Relaxed structures: R-3m Bi2Se3(0001) on R3m InSe(0001)

1 cell of Bi2Se3(0001) on 1 of InSe(0001), with [11-20] along [1-210]; the film is strained by −3.0% and −3.0% in the plane and +3.0% along its normal. The learned potential PET-MAD placed the film on the substrate, for up to three pairs of terminations. DFT then relaxed up to 6 Å on each side of the interface, with the rest of the substrate held and the rest of the film rigid, and the same atoms of each slab alone.

The interface (6 Bi, 6 In and 15 Se atoms), relaxed in r2SCAN+rVV10:
27
Lattice="4.022 0 0 -2.011 3.4832 0 0 0 67.2" pbc="T T F"
Se 0.005 0.006 7.422
In 0.005 2.328 8.696
In 0 2.322 11.491
Se 0 0 12.761
Se 0 2.322 15.866
In 2.011 1.161 17.136
In 2.011 1.161 19.923
Se 0 2.322 21.194
Se 2.011 1.161 24.298
In 0 0.001 25.563
In 2.008 3.483 28.356
Se 2.007 1.163 29.623
Se 2.008 3.472 32.577
Bi -0.004 2.309 34.184
Se 2.008 1.143 36.163
Bi 2.006 3.467 38.133
Se -0.005 2.306 39.755
Se 2.005 1.145 42.564
Bi 2.006 3.468 44.185
Se -0.006 2.306 46.175
Bi 2.006 1.145 48.164
Se 2.006 3.467 49.786
Se -0.006 2.307 52.595
Bi 2.006 1.146 54.216
Se 2.01 3.47 56.189
Bi 0.002 2.312 58.173
Se 2.013 1.151 59.778

The strained slab of R-3m Bi2Se3(0001) alone (6 Bi and 9 Se atoms), relaxed in r2SCAN+rVV10:
15
Lattice="4.022 0 0 -2.011 3.4832 0 0 0 40.32" pbc="T T F"
Se 2.003 3.469 6.554
Bi -0.009 2.308 8.16
Se 2.006 1.143 10.149
Bi 2.006 3.467 12.121
Se -0.005 2.306 13.743
Se 2.005 1.145 16.552
Bi 2.006 3.468 18.173
Se -0.006 2.306 20.164
Bi 2.006 1.145 22.152
Se 2.006 3.467 23.774
Se -0.006 2.307 26.583
Bi 2.006 1.146 28.204
Se 2.01 3.47 30.178
Bi 0.002 2.312 32.161
Se 2.013 1.151 33.766
